Relaxed point defects in CaGeO3 (P-1)

Each is one defect in a periodic cell, named by the atoms that it adds and removes. Nearby atoms may have rearranged, and its site needn't be the most stable one. Unless it was free, the lattice is the bulk crystal's, which may come from another functional.

Mn in place of one Ge atom (Ca12Ge11MnO36, charge +2, atomic moments summing to 1 μB), loosely relaxed in HSE06:
60
Lattice="-0.6612 5.6503 7.8797 6.6545 -1.8934 7.8672 7.2855 7.5425 -0.0241" pbc="T T T"
O 4.952 5.663 0.745
O 7.483 7.334 1.606
O 2.93 4.202 1.804
O 1.677 1.847 2.175
Ca 5.247 3.776 2.288
Mn 1.501 0.25 2.47
O 5.295 1.871 3.614
O 5.349 5.722 3.641
O 8.619 7.461 3.993
O 1.322 3.794 4.24
Ge 5.197 2.104 5.318
Ge 5.196 5.475 5.335
Ge 5.196 9.597 5.315
Ca 8.738 5.514 5.641
Ca 1.406 5.705 5.574
O 4.863 3.782 5.739
Ca 8.741 9.522 5.66
O 3.709 1.394 6.021
O 11.001 6.138 5.976
O 3.696 6.138 6.053
O 6.568 1.736 6.335
O 6.578 9.235 6.326
O 6.576 5.818 6.354
O 8.981 7.541 7.014
Ge 3.431 7.535 7.148
Ge 10.723 7.522 7.085
O 8.81 3.728 7.217
O 1.685 7.533 7.191
O 1.481 3.784 7.251
Ca 6.427 3.794 7.736
Ca 6.375 11.223 7.7
Ca 6.807 0.083 7.846
Ca 6.845 7.517 7.938
O 4.474 7.539 8.533
O 11.771 7.518 8.474
Ge 2.567 3.717 8.581
Ge 9.871 3.745 8.584
O 4.28 3.823 8.655
O 6.743 5.465 9.326
O 6.727 9.615 9.342
O 6.714 2.008 9.356
O 9.558 5.11 9.701
O 2.215 5.181 9.744
O 9.563 9.964 9.739
O 8.429 7.538 9.94
Ca 4.55 1.868 10.203
Ca 4.665 5.656 10.208
Ca 11.752 5.659 10.182
Ge 8.068 1.798 10.406
Ge 8.079 5.854 10.378
Ge 8.063 9.208 10.384
O 4.743 3.79 11.542
O 12.008 7.491 11.476
O 7.933 5.633 12.074
O 7.942 9.42 12.09
Ge 11.858 11.094 13.21
Ca 8.084 7.525 13.437
O 11.533 9.395 13.584
O 10.362 7.018 13.887
O 5.898 3.902 14.332

Mn in place of one Ge atom (Ca12Ge11MnO36, charge +1, atomic moments summing to 1.9 μB), relaxed in HSE06:
60
Lattice="-0.6612 5.6503 7.8797 6.6545 -1.8934 7.8672 7.2855 7.5425 -0.0241" pbc="T T T"
O 4.943 5.651 0.74
O 7.443 7.379 1.536
O 2.913 4.263 1.847
O 1.733 1.87 2.16
Ca 5.219 3.775 2.284
Mn 1.48 0.225 2.487
O 5.355 1.863 3.609
O 5.309 5.711 3.652
O 8.604 7.484 4.05
O 1.3 3.792 4.247
Ge 5.227 2.072 5.316
Ge 5.192 5.458 5.347
Ge 5.214 9.598 5.312
Ca 8.723 5.567 5.612
Ca 1.405 5.679 5.578
Ca 8.743 9.487 5.617
O 4.901 3.754 5.737
O 3.728 1.352 5.977
O 10.993 6.102 6.03
O 3.693 6.102 6.085
O 6.582 9.229 6.334
O 6.581 1.697 6.351
O 6.566 5.826 6.364
O 8.987 7.554 7.047
Ge 3.431 7.533 7.139
Ge 10.729 7.525 7.095
O 1.49 3.748 7.242
O 8.808 3.733 7.212
Ca 6.398 11.259 7.725
Ca 6.428 3.767 7.753
Ca 6.844 0.038 7.923
Ca 6.845 7.53 7.95
O 11.773 7.544 8.481
O 4.481 7.561 8.518
Ge 2.551 3.752 8.608
O 4.28 3.77 8.638
Ge 9.86 3.76 8.59
O 6.731 5.463 9.332
O 6.713 2.035 9.365
O 6.705 9.625 9.356
O 2.253 5.221 9.661
O 9.575 5.175 9.654
O 9.548 9.965 9.75
O 8.379 7.549 9.967
Ca 4.551 1.881 10.182
Ca 4.607 5.656 10.175
Ca 11.816 5.655 10.168
Ge 8.064 1.725 10.408
Ge 8.079 5.849 10.372
Ge 8.047 9.23 10.396
O 4.692 3.809 11.545
O 12.005 7.501 11.47
O 7.963 5.608 12.067
O 7.921 9.432 12.105
Ge 11.847 11.1 13.213
Ca 8.083 7.516 13.439
O 11.557 9.394 13.589
O 10.376 6.997 13.854
O 5.901 3.92 14.307
O 8.345 5.664 15.017

Mn in place of one Ge atom (Ca12Ge11MnO36, atomic moments summing to 2.9 μB), loosely relaxed in HSE06:
60
Lattice="-0.6612 5.6503 7.8797 6.6545 -1.8934 7.8672 7.2855 7.5425 -0.0241" pbc="T T T"
O 4.936 5.631 0.735
O 7.42 7.335 1.439
O 2.907 4.281 1.881
Ca 5.214 3.776 2.293
O 1.669 1.898 2.351
Mn 1.435 0.133 2.537
O 5.383 1.842 3.604
O 5.304 5.721 3.659
O 8.544 7.501 4.169
O 1.232 3.893 4.273
Ge 5.245 2.052 5.312
Ge 5.214 9.602 5.305
Ge 5.198 5.462 5.353
Ca 8.724 9.457 5.51
Ca 8.716 5.62 5.59
Ca 1.407 5.686 5.609
O 4.931 3.747 5.702
O 3.734 1.347 5.955
O 10.995 6.1 6.047
O 3.702 6.1 6.108
O 6.573 9.218 6.328
O 6.589 1.68 6.36
O 6.562 5.824 6.384
Ge 3.442 7.545 7.147
Ge 10.739 7.539 7.095
O 9.001 7.562 7.08
O 1.512 3.678 7.174
O 8.813 3.734 7.217
Ca 6.432 11.277 7.732
Ca 6.439 3.748 7.761
Ca 6.884 0.004 8.007
Ca 6.861 7.544 7.955
O 4.497 7.578 8.52
O 11.785 7.557 8.48
Ge 2.563 3.74 8.556
O 4.304 3.684 8.585
Ge 9.851 3.756 8.608
O 6.722 5.458 9.347
O 6.719 2.061 9.365
O 6.701 9.618 9.364
O 2.269 5.21 9.504
O 9.583 5.194 9.651
O 9.556 9.946 9.72
O 8.353 7.547 9.984
Ca 4.542 5.646 10.129
Ca 11.876 5.651 10.139
Ca 4.557 1.889 10.163
Ge 8.048 1.726 10.445
Ge 8.077 5.842 10.381
Ge 8.061 9.241 10.391
O 4.649 3.827 11.534
O 11.975 7.503 11.462
O 7.986 5.613 12.08
O 7.935 9.448 12.102
Ge 11.847 11.116 13.205
Ca 8.084 7.528 13.446
O 11.579 9.404 13.578
O 10.375 7.008 13.857
O 5.903 3.952 14.285
O 8.359 5.695 15.032

Mn in place of one Ge atom (Ca12Ge11MnO36, charge -1, atomic moments summing to 3.8 μB), loosely relaxed in HSE06:
60
Lattice="-0.6612 5.6503 7.8797 6.6545 -1.8934 7.8672 7.2855 7.5425 -0.0241" pbc="T T T"
O 4.962 5.642 0.751
O 7.421 7.43 1.349
O 2.918 4.306 1.869
Ca 5.2 3.759 2.288
Mn 1.533 0.191 2.529
Ge 1.495 3.517 2.64
O 2.204 1.946 3.013
O 5.532 1.85 3.599
O 5.249 5.654 3.707
O 8.147 7.416 4.117
O 1.039 4.033 4.232
Ge 5.247 2.045 5.29
Ca 8.699 9.399 5.315
Ge 5.189 9.586 5.324
Ge 5.139 5.41 5.403
Ca 8.601 5.699 5.486
Ca 1.378 5.705 5.595
O 4.809 3.702 5.712
O 3.748 1.252 5.843
O 10.926 6.053 6.01
O 3.654 6.084 6.152
O 6.568 9.225 6.321
O 6.584 1.723 6.369
O 6.497 5.748 6.45
Ge 10.697 7.511 7.041
O 8.965 7.571 7.018
O 1.546 3.675 7.14
Ge 3.409 7.525 7.201
O 8.82 3.764 7.25
Ca 6.47 11.33 7.743
Ca 6.487 3.696 7.816
Ca 6.782 -0.061 7.906
Ca 6.865 7.563 7.935
O 11.733 7.567 8.429
Ge 2.601 3.818 8.519
O 4.52 7.584 8.529
O 4.347 3.633 8.581
Ge 9.878 3.8 8.629
O 2.396 5.381 9.321
O 6.81 1.768 9.372
O 6.779 5.433 9.384
O 6.691 9.632 9.359
O 9.646 5.229 9.693
O 9.535 10.066 9.742
O 8.381 7.589 9.924
Ca 4.564 1.844 10.131
Ca 4.573 5.662 10.121
Ca 12.041 5.596 10.214
Ge 8.134 5.891 10.393
Ge 8.066 9.279 10.375
O 4.567 3.797 11.486
O 11.883 7.503 11.475
O 8.03 5.694 12.098
O 7.939 9.437 12.094
Ge 11.779 11.077 13.157
Ca 8.1 7.575 13.49
O 11.539 9.385 13.601
O 10.364 6.985 13.909
O 5.854 3.97 14.184
O 8.328 5.725 15.093

Mn in place of one Ge atom (Ca12Ge11MnO36, charge -2, atomic moments summing to 4.6 μB), loosely relaxed in HSE06:
60
Lattice="-0.6612 5.6503 7.8797 6.6545 -1.8934 7.8672 7.2855 7.5425 -0.0241" pbc="T T T"
O 4.962 5.601 0.753
O 7.305 7.479 1.222
O 2.899 4.35 1.928
Ca 5.194 3.769 2.289
Ca 5.443 7.492 2.356
Mn 8.825 7.551 2.539
Ge 1.445 3.549 2.649
O 2.053 1.959 2.95
O 5.519 1.849 3.582
O 5.262 5.651 3.707
O 0.961 4.078 4.232
O 8.12 7.32 4.303
Ca 8.66 9.299 5.248
Ge 5.235 2.046 5.277
Ge 5.192 9.609 5.335
Ge 5.16 5.406 5.402
Ca 8.629 5.673 5.549
Ca 1.398 5.695 5.615
O 4.767 3.703 5.665
O 3.746 1.236 5.819
O 3.68 6.114 6.135
O 10.955 6.056 6.064
O 6.582 1.74 6.344
O 6.555 9.219 6.335
O 6.489 5.708 6.494
O 1.558 3.656 7.113
Ge 10.706 7.536 7.062
O 8.978 7.57 7.091
Ge 3.413 7.538 7.201
O 8.829 3.738 7.27
Ca 6.477 11.376 7.746
Ca 6.502 3.669 7.822
Ca 6.874 7.573 7.937
Ca 6.806 -0.067 7.953
O 11.742 7.634 8.44
O 4.38 3.553 8.53
Ge 2.637 3.791 8.476
O 4.533 7.603 8.522
Ge 9.885 3.799 8.65
O 2.49 5.351 9.249
O 6.789 1.851 9.35
O 6.785 5.412 9.393
O 6.694 9.661 9.379
O 9.658 5.26 9.671
O 9.546 10.045 9.715
O 8.335 7.594 9.936
Ca 4.566 1.851 10.119
Ca 4.566 5.656 10.104
Ge 8.142 5.89 10.391
Ge 8.075 9.296 10.38
O 4.524 3.81 11.475
O 11.88 7.522 11.486
O 8.06 5.688 12.097
O 7.979 9.418 12.105
Ge 11.79 11.113 13.151
Ca 8.096 7.56 13.495
O 11.575 9.415 13.601
O 10.364 7.012 13.917
O 5.882 4.04 14.125
O 8.337 5.743 15.081

Mn in place of one Ge atom (Ca12Ge11MnO36, charge -3, atomic moments summing to 3.8 μB), loosely relaxed in HSE06:
60
Lattice="-0.6612 5.6503 7.8797 6.6545 -1.8934 7.8672 7.2855 7.5425 -0.0241" pbc="T T T"
O 4.891 5.521 0.714
O 7.227 7.338 1.265
O 2.884 4.217 1.927
O 1.506 1.752 2.271
Ca 5.227 3.784 2.319
Ge 1.368 3.448 2.569
Mn 8.583 7.357 2.585
O 5.262 1.805 3.58
O 5.315 5.78 3.685
O 1.252 3.747 4.275
O 8.481 4.002 4.271
O 8.874 7.422 4.38
Ge 5.256 2.032 5.291
Ge 5.225 9.579 5.297
Ge 5.275 5.505 5.386
Ca 8.719 9.322 5.49
O 5.055 3.757 5.635
Ca 1.478 5.516 5.667
Ca 8.746 5.686 5.73
O 3.765 1.4 6.045
O 3.755 6.068 6.15
O 6.649 1.601 6.234
O 11.068 6.104 6.172
O 6.551 9.198 6.361
O 6.577 5.885 6.47
O 1.539 3.6 7.136
Ge 3.435 7.559 7.12
O 8.797 3.663 7.213
Ge 10.773 7.579 7.157
O 9.046 7.584 7.273
Ca 6.484 3.685 7.74
Ca 6.413 11.286 7.736
Ca 6.963 -0.113 8.045
Ca 6.992 7.691 8.293
O 4.347 3.556 8.503
Ge 2.594 3.738 8.534
O 11.822 7.602 8.528
O 4.507 7.665 8.485
Ge 9.81 3.666 8.613
O 2.402 5.298 9.299
O 6.701 5.371 9.309
O 6.71 2.063 9.385
O 6.659 9.697 9.419
O 9.572 5.175 9.56
O 9.493 9.954 9.686
Ca 4.5 1.876 10.137
Ca 4.5 5.639 10.054
Ca 11.882 5.648 10.053
Ge 8.05 5.743 10.389
O 8.107 7.461 10.487
Ge 7.878 10.428 10.55
O 4.554 3.835 11.516
O 12.027 7.484 11.456
O 8.008 5.208 12.033
Ca 8.056 7.49 12.923
Ge 11.844 11.111 13.188
O 11.54 9.39 13.527
O 10.355 6.96 13.74
O 5.953 3.899 14.192
O 8.366 5.679 14.953

Mn in place of one Ge atom (Ca12Ge11MnO36, charge +3), loosely relaxed in HSE06:
60
Lattice="-0.6612 5.6503 7.8797 6.6545 -1.8934 7.8672 7.2855 7.5425 -0.0241" pbc="T T T"
O 4.952 5.678 0.75
O 7.538 7.348 1.618
O 2.941 4.2 1.809
O 1.738 1.819 2.23
Ca 5.261 3.788 2.298
Mn 1.528 0.257 2.448
O 5.268 1.879 3.606
O 5.37 5.749 3.641
O 8.637 7.487 3.945
O 1.321 3.781 4.244
Ge 5.179 2.126 5.306
Ge 5.197 5.489 5.334
Ge 5.186 9.579 5.307
Ca 1.409 5.721 5.593
O 4.84 3.799 5.734
Ca 8.745 5.482 5.68
Ca 8.737 9.538 5.699
O 3.703 1.41 6.035
O 10.999 6.14 5.964
O 3.693 6.15 6.054
O 6.564 1.759 6.309
O 6.57 9.233 6.324
O 6.58 5.816 6.356
O 8.973 7.544 6.999
Ge 10.716 7.52 7.075
O 8.806 3.713 7.221
Ge 3.433 7.534 7.166
O 1.467 3.797 7.268
O 1.682 7.529 7.256
Ca 6.428 3.799 7.719
Ca 6.336 11.19 7.668
Ca 6.771 0.109 7.783
Ca 6.84 7.51 7.931
Ge 2.604 3.644 8.538
O 4.479 7.536 8.547
O 11.766 7.516 8.465
Ge 9.875 3.741 8.578
O 4.294 3.831 8.661
O 6.742 5.458 9.324
O 6.74 9.631 9.333
O 6.729 1.978 9.351
O 9.536 5.09 9.708
O 2.174 5.161 9.743
O 9.578 9.954 9.738
O 8.43 7.537 9.943
Ca 4.564 1.852 10.226
Ca 4.693 5.662 10.222
Ca 11.693 5.669 10.184
Ge 8.074 1.858 10.412
Ge 8.068 5.854 10.383
Ge 8.063 9.208 10.383
O 4.745 3.785 11.539
O 12.021 7.476 11.47
O 7.917 5.634 12.08
O 7.947 9.43 12.086
Ge 11.851 11.084 13.205
Ca 8.092 7.534 13.433
O 11.521 9.381 13.568
O 10.355 7.011 13.893
O 5.891 3.885 14.336
